Relaxed structures from a DFT study of interstitial As at the Σ5 (210)[001] symmetric tilt grain boundary in diamond-cubic Si

They can include metastable forms and reference structures, such as a clean host or a free molecule. Learned potentials proposed many of the starting structures, and made any amorphous part.

A periodic cell (AsSi144, net moment 0.2 μB), relaxed in r2SCAN:
145
Lattice="8.1664 6.0868 0 -8.1664 6.0868 0 0 0 29.2771" pbc="T T T"
Si -2.72 2.906 0.02
Si 2.724 2.906 0.022
Si 0.002 8.993 0.018
Si -0.912 4.287 0.781
Si 4.534 4.288 0.78
Si 1.812 10.375 0.775
Si -7.691 6.171 1.128
Si -2.248 6.171 1.128
Si 3.197 6.17 1.129
Si 1.749 1.885 1.883
Si -0.973 7.972 1.88
Si 4.471 7.972 1.881
Si 0.374 3.647 2.602
Si -2.346 9.735 2.601
Si 3.097 9.736 2.596
Si -3.67 5.521 2.97
Si 1.774 5.52 2.97
Si 7.219 5.521 2.969
Si -5.026 7.324 3.668
Si 0.418 7.325 3.664
Si 5.863 7.325 3.665
Si -0.99 3.059 4.385
Si -3.71 9.145 4.385
Si 1.732 9.148 4.377
Si -2.346 4.923 4.85
Si 3.098 4.921 4.85
Si 0.376 11.01 4.849
Si -6.41 6.72 5.492
Si -0.965 6.72 5.489
Si 4.478 6.72 5.487
Si 0.399 2.443 6.169
Si -2.32 8.531 6.169
Si 3.123 8.534 6.156
Si -3.701 4.312 6.684
Si 1.746 4.309 6.687
Si -0.977 10.4 6.685
Si -5.07 6.114 7.337
Si 0.38 6.115 7.329
Si 5.817 6.114 7.33
Si -0.98 1.828 7.978
Si -3.699 7.917 7.98
Si 1.746 7.925 7.964
Si -2.325 3.696 8.493
Si 3.119 3.694 8.501
Si 0.4 9.787 8.495
Si -6.417 5.513 9.181
Si -0.97 5.506 9.165
Si 4.468 5.512 9.171
Si 0.356 1.215 9.823
Si -2.348 7.302 9.815
Si 3.093 7.315 9.795
Si -3.715 3.085 10.279
Si 1.714 3.081 10.275
Si -1.007 9.178 10.268
Si -5.034 4.901 11.005
Si 0.409 4.907 10.987
Si 5.846 4.901 10.991
Si 1.74 6.738 11.649
Si -3.666 6.693 11.698
Si 7.209 6.691 11.718
Si 0.355 8.601 12.047
Si -2.343 2.49 12.057
Si 3.071 2.461 12.055
Si -0.967 4.249 12.779
Si 4.45 4.227 12.759
Si 1.732 10.352 12.791
Si -2.256 6.031 13.543
Si 3.132 6.067 13.53
Si -7.695 6.066 13.556
Si 1.824 1.84 13.894
Si -0.888 7.893 13.87
Si 4.495 8.017 13.876
Si 0.049 3.258 14.638
As 5.444 5.624 14.655
Si -2.721 9.163 14.658
Si 2.675 9.345 14.678
Si -1.769 1.929 15.442
Si -4.554 7.892 15.446
Si 0.9 7.927 15.423
Si -3.185 6.031 15.774
Si 2.253 6.067 15.761
Si 7.758 6.066 15.788
Si -4.474 4.248 16.538
Si 0.992 4.265 16.526
Si -1.725 10.312 16.556
Si -3.099 2.49 17.261
Si 2.368 2.513 17.27
Si -0.346 8.547 17.263
Si -1.775 6.693 17.619
Si 3.682 6.69 17.599
Si -7.182 6.737 17.669
Si -5.85 4.906 18.33
Si -0.408 4.9 18.312
Si 5.045 4.9 18.324
Si -1.726 3.085 19.038
Si 3.732 3.091 19.048
Si 1.011 9.166 19.042
Si -0.368 1.228 19.522
Si -3.093 7.301 19.502
Si 2.37 7.301 19.494
Si 0.976 5.512 20.136
Si 6.423 5.511 20.146
Si -4.471 5.506 20.151
Si -3.116 3.695 20.824
Si 2.326 3.7 20.822
Si -0.394 9.78 20.816
Si -1.742 7.916 21.337
Si 3.705 7.914 21.339
Si 0.98 1.837 21.353
Si -5.821 6.114 21.988
Si -0.371 6.113 21.98
Si 5.075 6.113 21.987
Si -1.739 4.311 22.633
Si 3.702 4.312 22.631
Si 0.98 10.395 22.63
Si -3.12 8.53 23.148
Si 2.327 8.529 23.148
Si -0.397 2.447 23.161
Si -4.476 6.719 23.828
Si 0.969 6.719 23.825
Si 6.415 6.719 23.83
Si -3.094 4.923 24.467
Si 2.35 4.923 24.468
Si -0.372 11.008 24.467
Si 0.995 3.061 24.94
Si -1.73 9.145 24.932
Si 3.716 9.145 24.932
Si -0.414 7.324 25.649
Si -5.858 7.324 25.653
Si 5.03 7.324 25.652
Si -7.214 5.519 26.346
Si -1.77 5.521 26.347
Si 3.674 5.521 26.348
Si -0.37 3.649 26.721
Si -3.094 9.735 26.716
Si 2.352 9.734 26.715
Si -1.744 1.885 27.436
Si -4.467 7.972 27.437
Si 0.978 7.971 27.434
Si -3.192 6.171 28.188
Si 2.251 6.17 28.189
Si 7.696 6.17 28.188
Si -4.528 4.288 28.536
Si 0.915 4.288 28.542
Si -1.807 10.374 28.537

A periodic cell (AsSi144, net moment 1 μB), relaxed in r2SCAN:
145
Lattice="8.1664 6.0868 0 -8.1664 6.0868 0 0 0 29.2771" pbc="T T T"
Si 2.718 2.875 0.003
Si -0.003 8.966 0.009
Si -0.914 4.253 0.76
Si 4.531 4.25 0.762
Si 1.808 10.348 0.755
Si -7.686 6.142 1.101
Si -2.243 6.139 1.107
Si 3.201 6.136 1.105
Si 4.478 7.937 1.849
Si 1.755 1.85 1.862
Si -0.969 7.936 1.862
Si 0.385 3.615 2.575
Si -2.337 9.701 2.577
Si 3.111 9.707 2.555
Si -3.656 5.486 2.943
Si 1.788 5.483 2.942
Si 7.237 5.483 2.933
Si -5.008 7.289 3.639
Si 0.438 7.29 3.632
Si 5.891 7.29 3.614
Si 1.754 9.116 4.322
Si -0.97 3.021 4.356
Si -3.691 9.106 4.36
Si -2.32 4.89 4.814
Si 3.122 4.885 4.814
Si 0.405 10.975 4.805
Si 4.52 6.678 5.426
Si -6.383 6.68 5.462
Si -0.937 6.681 5.455
Si 0.43 2.406 6.133
Si -2.288 8.492 6.135
Si 3.179 8.503 6.059
Si -3.666 4.275 6.645
Si -0.935 10.357 6.639
Si 1.778 4.27 6.651
Si -5.031 6.077 7.302
Si 0.415 6.077 7.29
Si 5.867 6.079 7.264
Si 1.815 7.889 7.837
Si -0.941 1.79 7.943
Si -3.659 7.877 7.947
Si 0.486 9.732 8.411
Si -2.286 3.66 8.452
Si 3.162 3.659 8.457
Si -6.37 5.467 9.146
Si -0.937 5.465 9.131
Si 4.531 5.471 9.096
Si 3.161 7.308 9.649
Si 0.415 1.183 9.781
Si -2.311 7.262 9.785
Si 1.773 3.041 10.242
Si -3.661 3.056 10.248
Si -0.884 9.093 10.18
Si 6.017 4.843 10.829
Si -4.997 4.856 10.98
Si 0.443 4.853 10.951
Si 1.779 6.722 11.433
Si -3.645 6.664 11.674
Si 7.26 6.674 11.663
Si 3.118 2.448 12.038
Si -2.293 2.485 12.048
Si 0.405 8.54 12.028
Si 4.632 4.184 12.556
Si -0.92 4.243 12.79
Si 1.77 10.297 12.773
Si 3.414 6.119 12.968
Si -7.678 6.015 13.525
Si -2.241 6.019 13.538
Si 1.803 1.839 13.887
Si -0.895 7.901 13.863
Si 4.555 7.93 13.855
As 2.723 4.729 14.643
Si -2.737 9.315 14.585
Si 2.719 9.252 14.641
Si 0.007 3.228 14.696
Si -1.834 1.813 15.419
Si -4.532 7.926 15.395
Si 0.882 7.931 15.427
Si 7.679 6.019 15.744
Si -3.217 6.015 15.758
Si 2.024 6.12 16.313
Si -4.498 4.211 16.509
Si -1.81 10.33 16.492
Si 0.805 4.185 16.725
Si 2.319 2.449 17.244
Si -0.436 8.572 17.235
Si -3.133 2.453 17.254
Si -7.25 6.665 17.609
Si -1.823 6.676 17.619
Si 3.658 6.724 17.849
Si -5.898 4.858 18.302
Si 4.994 4.855 18.331
Si -0.579 4.845 18.453
Si 3.664 3.043 19.04
Si 0.932 9.144 19.034
Si -1.844 3.008 19.102
Si -0.418 1.176 19.497
Si -3.145 7.271 19.502
Si 2.276 7.31 19.634
Si -4.526 5.468 20.137
Si 0.906 5.473 20.186
Si 6.373 5.467 20.151
Si 2.275 3.661 20.825
Si -0.443 9.749 20.83
Si -3.215 3.646 20.871
Si 0.93 1.792 21.335
Si -1.789 7.879 21.339
Si 3.622 7.89 21.446
Si -5.864 6.078 21.98
Si -0.43 6.08 22.018
Si 5.021 6.078 21.992
Si -1.795 4.271 22.643
Si 3.659 4.271 22.631
Si 0.936 10.364 22.638
Si -0.441 2.407 23.147
Si -3.16 8.494 23.149
Si 2.258 8.504 23.223
Si -4.513 6.681 23.82
Si 6.373 6.682 23.827
Si 0.917 6.679 23.857
Si -3.134 4.889 24.477
Si 2.314 4.886 24.468
Si -0.41 10.978 24.468
Si 0.961 3.021 24.922
Si -1.76 9.109 24.926
Si 3.682 9.117 24.961
Si -5.889 7.29 25.643
Si 4.999 7.291 25.65
Si -0.455 7.291 25.668
Si -7.24 5.487 26.34
Si -1.8 5.484 26.349
Si 3.649 5.484 26.34
Si -0.393 3.615 26.706
Si -3.115 9.703 26.708
Si 2.325 9.707 26.728
Si -1.761 1.85 27.42
Si -4.485 7.938 27.42
Si 0.958 7.937 27.433
Si -3.21 6.142 28.181
Si 2.235 6.136 28.178
Si 7.679 6.14 28.176
Si -4.538 4.261 28.527
Si 0.905 4.251 28.521
Si -1.815 10.34 28.522
Si -2.727 2.879 29.273

A periodic cell (AsSi144, net moment 1 μB), relaxed in r2SCAN:
145
Lattice="8.1664 6.0868 0 -8.1664 6.0868 0 0 0 29.2771" pbc="T T T"
Si -2.805 2.9 0.01
Si 2.639 2.898 0.005
Si -0.085 8.989 0.001
Si -0.999 4.284 0.764
Si 4.445 4.282 0.759
Si 1.718 10.376 0.757
Si -7.784 6.167 1.115
Si -2.341 6.163 1.107
Si 3.108 6.162 1.112
Si -1.075 7.967 1.85
Si 1.657 1.88 1.864
Si 4.375 7.966 1.864
Si 0.283 3.641 2.584
Si -2.442 9.729 2.58
Si 2.999 9.731 2.568
Si -3.77 5.514 2.942
Si 1.68 5.515 2.948
Si 7.117 5.519 2.947
Si -5.122 7.317 3.647
Si 0.31 7.315 3.622
Si 5.763 7.319 3.647
Si 1.61 9.143 4.322
Si -1.089 3.053 4.361
Si -3.81 9.141 4.36
Si -2.451 4.914 4.818
Si 3.001 4.917 4.827
Si 0.271 11.008 4.822
Si -1.074 6.718 5.443
Si -6.514 6.716 5.466
Si 4.376 6.716 5.469
Si 0.299 2.441 6.145
Si -2.421 8.527 6.142
Si 2.989 8.525 6.086
Si -3.841 4.29 6.621
Si 1.641 4.311 6.658
Si -1.08 10.398 6.657
Si -5.173 6.106 7.304
Si 0.261 6.113 7.278
Si 5.724 6.112 7.313
Si -3.811 7.918 7.945
Si 1.619 7.938 7.894
Si -1.072 1.827 7.96
Si -2.486 3.66 8.421
Si 3.018 3.7 8.467
Si 0.286 9.795 8.475
Si -1.175 5.483 9.034
Si 4.36 5.519 9.146
Si -6.504 5.505 9.156
Si 3.007 7.347 9.684
Si 0.3 1.228 9.798
Si -2.472 7.306 9.781
Si -1.168 9.221 10.229
Si -3.812 3.084 10.267
Si 1.642 3.11 10.264
Si 0.182 4.877 10.82
Si -5.126 4.903 10.992
Si 5.739 4.948 10.977
Si 1.397 6.833 11.269
Si -3.77 6.717 11.684
Si 7.161 6.691 11.678
Si -2.434 2.44 12.035
Si 0.172 8.66 12.007
Si 3.007 2.529 12.076
Si -1.067 4.21 12.738
Si 4.54 4.148 12.836
Si 1.666 10.312 12.783
As 1.525 5.818 13.321
Si -2.334 6.01 13.515
Si -7.754 6.05 13.544
Si 1.75 1.854 13.898
Si -0.912 7.825 13.907
Si 4.563 7.964 13.944
Si 3.663 5.856 14.121
Si -0.019 3.291 14.643
Si 2.681 9.259 14.631
Si -2.688 9.188 14.686
Si 0.973 7.785 15.389
Si -4.579 7.9 15.418
Si -1.798 1.921 15.463
Si -3.251 6.006 15.755
Si 7.634 6.062 15.762
Si 2.404 6.012 16.103
Si -4.536 4.21 16.514
Si -1.759 10.307 16.518
Si 0.968 4.237 16.565
Si -0.371 8.52 17.202
Si 2.308 2.442 17.253
Si -3.119 2.499 17.286
Si -7.27 6.67 17.617
Si -1.815 6.679 17.597
Si 3.723 6.726 17.87
Si -5.914 4.866 18.308
Si -0.446 4.896 18.33
Si 5.04 4.845 18.358
Si 3.669 3.051 19.037
Si 0.945 9.13 19.028
Si -1.762 3.086 19.062
Si -0.423 1.198 19.5
Si -3.139 7.275 19.487
Si 2.306 7.315 19.628
Si -4.53 5.484 20.132
Si 0.922 5.495 20.166
Si 6.392 5.476 20.175
Si -3.172 3.688 20.836
Si 2.273 3.673 20.819
Si -0.434 9.748 20.826
Si 0.922 1.811 21.338
Si -1.801 7.893 21.334
Si 3.658 7.923 21.422
Si -5.876 6.093 21.976
Si -0.434 6.097 21.997
Si 5.017 6.091 21.997
Si -1.804 4.3 22.645
Si 3.639 4.292 22.632
Si 0.929 10.375 22.637
Si -0.463 2.426 23.146
Si -3.183 8.51 23.142
Si 2.268 8.525 23.202
Si -4.542 6.704 23.821
Si 0.904 6.707 23.836
Si 6.352 6.703 23.834
Si -3.163 4.912 24.472
Si 2.28 4.905 24.463
Si -0.437 10.992 24.464
Si 0.921 3.044 24.928
Si -1.798 9.131 24.925
Si 3.654 9.14 24.964
Si -5.933 7.31 25.641
Si -0.488 7.312 25.649
Si 4.96 7.309 25.652
Si -7.287 5.509 26.343
Si -1.843 5.512 26.345
Si 3.599 5.508 26.34
Si -0.449 3.636 26.707
Si -3.17 9.723 26.703
Si 2.275 9.727 26.725
Si -1.822 1.877 27.432
Si -4.547 7.964 27.423
Si 0.9 7.963 27.428
Si -3.276 6.163 28.173
Si 2.169 6.16 28.176
Si 7.615 6.163 28.177
Si -4.611 4.287 28.535
Si 0.831 4.28 28.527
Si -1.891 10.37 28.522

A periodic cell (AsSi144, net moment 0.2 μB), relaxed in r2SCAN:
145
Lattice="8.1664 6.0868 0 -8.1664 6.0868 0 0 0 29.2771" pbc="T T T"
Si -0.906 4.292 0.742
Si 4.537 4.304 0.731
Si 1.816 10.382 0.747
Si -7.687 6.179 1.091
Si -2.242 6.174 1.095
Si 3.202 6.18 1.091
Si 1.748 1.894 1.84
Si -0.975 7.98 1.841
Si 4.471 7.981 1.847
Si -2.346 9.75 2.538
Si 0.377 3.656 2.562
Si 3.098 9.743 2.567
Si -3.671 5.529 2.929
Si 1.771 5.534 2.918
Si 7.217 5.531 2.924
Si -5.029 7.333 3.616
Si 0.418 7.335 3.618
Si 5.862 7.333 3.627
Si -0.993 3.07 4.34
Si -3.724 9.171 4.296
Si 1.727 9.157 4.344
Si -2.349 4.932 4.806
Si 3.093 4.942 4.79
Si 0.37 11.023 4.803
Si -6.418 6.733 5.435
Si -0.973 6.736 5.43
Si 4.472 6.733 5.447
Si -2.329 8.564 6.05
Si 0.396 2.457 6.121
Si 3.116 8.542 6.126
Si -3.707 4.324 6.639
Si 1.734 4.336 6.616
Si -0.993 10.413 6.63
Si -5.076 6.131 7.271
Si 0.368 6.132 7.27
Si 5.809 6.128 7.291
Si -3.718 7.972 7.823
Si -0.987 1.846 7.929
Si 1.733 7.93 7.934
Si 3.107 3.73 8.418
Si 0.38 9.796 8.439
Si -2.336 3.71 8.451
Si -6.444 5.521 9.098
Si -0.988 5.535 9.102
Si 4.462 5.524 9.135
Si -2.356 7.379 9.607
Si 0.359 1.237 9.767
Si 3.072 7.316 9.781
Si -3.733 3.091 10.232
Si 1.698 3.13 10.19
Si -0.993 9.186 10.238
Si -5.074 4.908 10.911
Si 0.385 4.934 10.937
Si 5.846 4.906 10.96
Si -3.755 6.802 11.364
Si 7.205 6.706 11.65
Si 1.746 6.725 11.673
Si -2.375 2.477 12.017
Si 3.048 2.55 11.969
Si 0.331 8.59 12.07
Si -1.041 4.275 12.694
Si 4.462 4.257 12.757
Si 1.736 10.373 12.76
Si -2.381 6.121 13.094
Si -7.694 6.112 13.503
Si 3.178 6.065 13.52
Si 1.681 2.016 13.781
Si -0.987 7.869 13.866
Si 4.522 7.955 13.866
Si -0.111 3.343 14.644
Si -2.757 9.276 14.631
Si 2.728 9.357 14.636
Si -3.967 5.869 14.768
Si -4.677 7.996 15.278
Si -1.825 1.845 15.393
Si 0.869 7.896 15.376
Si 2.245 6.034 15.748
Si 7.686 6.041 15.717
As -2.283 5.279 16.244
Si 0.981 4.233 16.528
Si -1.757 10.319 16.481
Si -4.433 4.163 16.623
Si 2.345 2.43 17.22
Si -0.345 8.596 17.231
Si -3.08 2.371 17.271
Si 3.663 6.62 17.617
Si -7.237 6.673 17.59
Si -1.611 6.745 17.925
Si 5.041 4.844 18.297
Si -5.841 4.921 18.335
Si -0.285 4.875 18.435
Si 3.725 3.032 19.008
Si -1.698 3.067 19.028
Si 1.032 9.159 19.012
Si -0.366 1.188 19.49
Si 2.375 7.28 19.496
Si -3.096 7.305 19.613
Si 6.421 5.474 20.121
Si -4.455 5.483 20.166
Si 1.07 5.468 20.23
Si 2.389 3.643 20.839
Si -3.092 3.669 20.812
Si -0.371 9.767 20.8
Si 0.996 1.801 21.325
Si 3.725 7.897 21.325
Si -1.708 7.917 21.392
Si -5.805 6.093 21.992
Si -0.347 6.094 22.001
Si 5.087 6.086 21.968
Si -1.724 4.293 22.623
Si 3.748 4.274 22.642
Si 0.994 10.377 22.62
Si -0.38 2.425 23.132
Si 2.341 8.512 23.133
Si -3.079 8.515 23.191
Si -4.455 6.705 23.823
Si 0.991 6.706 23.831
Si 6.428 6.703 23.806
Si -3.08 4.906 24.454
Si 2.369 4.904 24.452
Si -0.357 10.997 24.452
Si 1.008 3.045 24.913
Si 3.728 9.132 24.914
Si -1.697 9.136 24.951
Si -5.843 7.316 25.635
Si -0.392 7.311 25.649
Si 5.042 7.312 25.626
Si -7.199 5.515 26.324
Si -1.758 5.512 26.329
Si 3.689 5.511 26.327
Si -0.36 3.64 26.69
Si -3.079 9.73 26.706
Si 2.362 9.728 26.692
Si -1.736 1.882 27.407
Si -4.455 7.969 27.414
Si 0.993 7.97 27.421
Si -3.185 6.167 28.161
Si 2.263 6.169 28.16
Si 7.707 6.173 28.155
Si -4.522 4.287 28.51
Si 0.923 4.29 28.506
Si -1.794 10.383 28.511
Si -2.713 2.908 29.265
Si 2.732 2.913 29.265
Si 0.011 8.999 29.268

A periodic cell (Si144), relaxed in r2SCAN:
144
Lattice="8.1664 6.0868 0 -8.1664 6.0868 0 0 0 29.2771" pbc="T T T"
Si -0.916 4.283 0.74
Si 4.528 4.283 0.739
Si 1.806 10.37 0.74
Si -7.696 6.167 1.088
Si -2.252 6.167 1.088
Si 3.193 6.167 1.088
Si 1.746 1.881 1.843
Si -0.976 7.968 1.843
Si 4.468 7.968 1.843
Si 0.373 3.645 2.562
Si -2.35 9.732 2.561
Si 3.095 9.732 2.562
Si -3.671 5.517 2.933
Si 1.774 5.517 2.933
Si 7.218 5.517 2.933
Si -5.026 7.322 3.628
Si 0.418 7.322 3.628
Si 5.862 7.322 3.628
Si -0.988 3.056 4.348
Si -3.71 9.143 4.347
Si 1.734 9.143 4.348
Si -2.344 4.92 4.814
Si 3.1 4.92 4.814
Si 0.377 11.007 4.814
Si -6.407 6.717 5.455
Si -0.963 6.717 5.455
Si 4.482 6.717 5.455
Si 0.404 2.442 6.132
Si -2.318 8.529 6.131
Si 3.126 8.529 6.132
Si -3.694 4.309 6.652
Si 1.75 4.31 6.652
Si -0.972 10.396 6.652
Si -5.063 6.113 7.299
Si 0.381 6.114 7.298
Si 5.825 6.113 7.299
Si -0.972 1.83 7.945
Si -3.694 7.917 7.945
Si 1.75 7.917 7.945
Si -2.318 3.697 8.466
Si 3.126 3.697 8.465
Si 0.403 9.784 8.465
Si -6.407 5.509 9.142
Si -0.963 5.51 9.142
Si 4.481 5.51 9.143
Si 0.377 1.22 9.784
Si -2.345 7.307 9.784
Si 3.099 7.306 9.784
Si -3.711 3.084 10.25
Si 1.733 3.084 10.25
Si -0.988 9.171 10.249
Si -5.027 4.904 10.969
Si 0.417 4.905 10.969
Si 5.862 4.905 10.969
Si -3.672 6.71 11.664
Si 1.773 6.71 11.665
Si 7.217 6.71 11.664
Si -2.35 2.494 12.036
Si 3.094 2.495 12.035
Si 0.372 8.582 12.036
Si -0.978 4.259 12.754
Si 4.467 4.259 12.754
Si 1.745 10.346 12.754
Si -7.696 6.06 13.509
Si -2.253 6.06 13.509
Si 3.192 6.059 13.509
Si 1.805 1.858 13.857
Si -0.917 7.944 13.858
Si 4.527 7.944 13.858
Si -0.005 3.239 14.617
Si -2.727 9.325 14.618
Si 2.717 9.324 14.617
Si -1.815 1.858 15.378
Si -4.538 7.945 15.378
Si 0.906 7.943 15.378
Si -3.203 6.061 15.727
Si 2.243 6.06 15.727
Si 7.686 6.061 15.727
Si -4.478 4.259 16.481
Si 0.967 4.26 16.481
Si -1.755 10.347 16.481
Si -3.104 2.496 17.2
Si 2.34 2.495 17.2
Si -0.382 8.583 17.2
Si -7.227 6.71 17.572
Si -1.783 6.711 17.571
Si 3.662 6.71 17.572
Si -5.872 4.905 18.267
Si -0.427 4.906 18.267
Si 5.017 4.905 18.267
Si -1.744 3.085 18.986
Si 3.701 3.085 18.986
Si 0.978 9.171 18.986
Si -0.387 1.22 19.452
Si -3.109 7.307 19.452
Si 2.335 7.307 19.452
Si -4.491 5.51 20.093
Si 0.953 5.51 20.093
Si 6.397 5.51 20.094
Si -3.135 3.698 20.771
Si 2.309 3.698 20.77
Si -0.414 9.785 20.77
Si 0.962 1.831 21.291
Si -1.76 7.918 21.291
Si 3.685 7.918 21.291
Si -5.835 6.114 21.937
Si -0.391 6.114 21.937
Si 5.054 6.114 21.938
Si -1.76 4.31 22.583
Si 3.684 4.31 22.583
Si 0.962 10.397 22.583
Si -0.413 2.443 23.104
Si -3.136 8.53 23.104
Si 2.309 8.53 23.104
Si -4.491 6.718 23.781
Si 0.954 6.718 23.781
Si 6.398 6.718 23.781
Si -3.109 4.921 24.422
Si 2.335 4.921 24.422
Si -0.387 11.008 24.422
Si 0.979 3.056 24.889
Si -1.743 9.143 24.888
Si 3.701 9.143 24.888
Si -5.871 7.323 25.607
Si -0.427 7.323 25.607
Si 5.017 7.323 25.608
Si -7.226 5.518 26.303
Si -1.782 5.518 26.303
Si 3.662 5.518 26.303
Si -0.382 3.646 26.674
Si -3.104 9.732 26.674
Si 2.341 9.733 26.674
Si -1.755 1.881 27.393
Si -4.477 7.968 27.393
Si 0.968 7.968 27.393
Si -3.201 6.167 28.148
Si 2.243 6.167 28.147
Si 7.687 6.167 28.148
Si -4.537 4.283 28.497
Si 0.907 4.283 28.496
Si -1.815 10.37 28.496
Si -2.726 2.902 29.257
Si 2.718 2.902 29.256
Si -0.004 8.989 29.256

A periodic cell (AsSi144, net moment 0.2 μB), relaxed in r2SCAN:
145
Lattice="8.1664 6.0868 0 -8.1664 6.0868 0 0 0 29.2771" pbc="T T T"
Si -2.805 2.901 0.012
Si 2.639 2.899 0.006
Si -0.084 8.99 0.004
Si -0.999 4.286 0.766
Si 4.445 4.284 0.76
Si 1.718 10.378 0.76
Si -7.785 6.169 1.116
Si -2.342 6.165 1.11
Si 3.108 6.163 1.114
Si 1.656 1.882 1.865
Si -1.076 7.969 1.852
Si 4.374 7.969 1.866
Si 0.282 3.643 2.586
Si -2.444 9.73 2.582
Si 2.997 9.732 2.572
Si -3.772 5.516 2.945
Si 1.677 5.517 2.949
Si 7.114 5.521 2.948
Si -5.125 7.319 3.648
Si 0.307 7.316 3.625
Si 5.76 7.322 3.649
Si 1.605 9.145 4.325
Si -1.092 3.056 4.363
Si -3.814 9.144 4.361
Si -2.455 4.916 4.821
Si 2.997 4.92 4.829
Si 0.267 11.011 4.822
Si -1.078 6.721 5.446
Si -6.519 6.719 5.467
Si 4.37 6.721 5.469
Si 0.294 2.444 6.147
Si -2.427 8.53 6.143
Si 2.983 8.528 6.091
Si -3.847 4.293 6.623
Si 1.636 4.315 6.66
Si -1.088 10.403 6.656
Si -5.178 6.11 7.305
Si 0.256 6.117 7.282
Si 5.716 6.117 7.313
Si -3.818 7.923 7.946
Si 1.612 7.943 7.901
Si -1.079 1.831 7.961
Si -2.493 3.664 8.424
Si 3.011 3.705 8.47
Si 0.277 9.801 8.473
Si -1.182 5.487 9.036
Si 4.35 5.528 9.147
Si -6.512 5.508 9.155
Si 2.997 7.354 9.695
Si 0.293 1.23 9.797
Si -2.478 7.312 9.781
Si -1.18 9.23 10.225
Si -3.816 3.088 10.272
Si 1.631 3.115 10.263
Si 0.176 4.883 10.823
Si -5.133 4.908 10.991
Si 5.729 4.958 10.975
Si 1.388 6.832 11.28
Si -3.779 6.721 11.681
Si 7.157 6.695 11.68
Si -2.433 2.447 12.039
Si 0.164 8.671 11.999
Si 2.993 2.53 12.074
Si -1.066 4.221 12.742
Si 4.509 4.164 12.824
Si 1.665 10.314 12.785
As 1.507 5.886 13.372
Si -2.343 6.019 13.509
Si -7.755 6.052 13.546
Si 1.744 1.86 13.902
Si -0.941 7.853 13.892
Si 4.572 7.965 13.95
Si 3.65 5.866 14.137
Si -0.017 3.303 14.647
Si 2.687 9.257 14.629
Si -2.715 9.213 14.685
Si 0.987 7.765 15.352
Si -4.585 7.903 15.419
Si -1.791 1.927 15.469
Si -3.252 6.01 15.754
Si 7.638 6.065 15.764
Si 2.419 6.014 16.135
Si -4.536 4.212 16.513
Si -1.753 10.307 16.514
Si 0.974 4.241 16.572
Si -0.364 8.509 17.182
Si 2.308 2.441 17.258
Si -3.115 2.503 17.29
Si -7.268 6.669 17.621
Si -1.813 6.678 17.595
Si 3.737 6.727 17.89
Si -5.912 4.865 18.309
Si -0.442 4.897 18.335
Si 5.054 4.838 18.361
Si 3.674 3.05 19.038
Si 0.947 9.125 19.016
Si -1.758 3.088 19.067
Si -0.421 1.198 19.503
Si -3.135 7.273 19.488
Si 2.313 7.317 19.638
Si -4.527 5.483 20.133
Si 0.927 5.496 20.17
Si 6.4 5.472 20.179
Si -3.168 3.688 20.841
Si 2.277 3.673 20.821
Si -0.426 9.742 20.824
Si 0.926 1.81 21.34
Si -1.797 7.891 21.334
Si 3.664 7.925 21.43
Si -5.873 6.092 21.978
Si -0.43 6.096 22
Si 5.022 6.09 21.999
Si -1.8 4.301 22.648
Si 3.644 4.291 22.634
Si 0.935 10.372 22.638
Si -0.459 2.426 23.148
Si -3.179 8.51 23.143
Si 2.273 8.525 23.209
Si -4.539 6.703 23.823
Si 0.908 6.707 23.84
Si 6.356 6.702 23.836
Si -3.159 4.912 24.476
Si 2.284 4.905 24.466
Si -0.432 10.99 24.464
Si 0.924 3.044 24.931
Si -1.795 9.131 24.927
Si 3.659 9.141 24.97
Si -5.929 7.31 25.642
Si -0.485 7.312 25.652
Si 4.965 7.309 25.655
Si -7.285 5.509 26.344
Si -1.841 5.513 26.349
Si 3.602 5.509 26.343
Si -0.447 3.636 26.709
Si -3.168 9.723 26.704
Si 2.278 9.727 26.729
Si -1.82 1.878 27.434
Si -4.545 7.964 27.425
Si 0.902 7.964 27.431
Si -3.274 6.164 28.176
Si 2.171 6.16 28.177
Si 7.617 6.163 28.178
Si -4.611 4.288 28.54
Si 0.832 4.281 28.529
Si -1.89 10.371 28.524
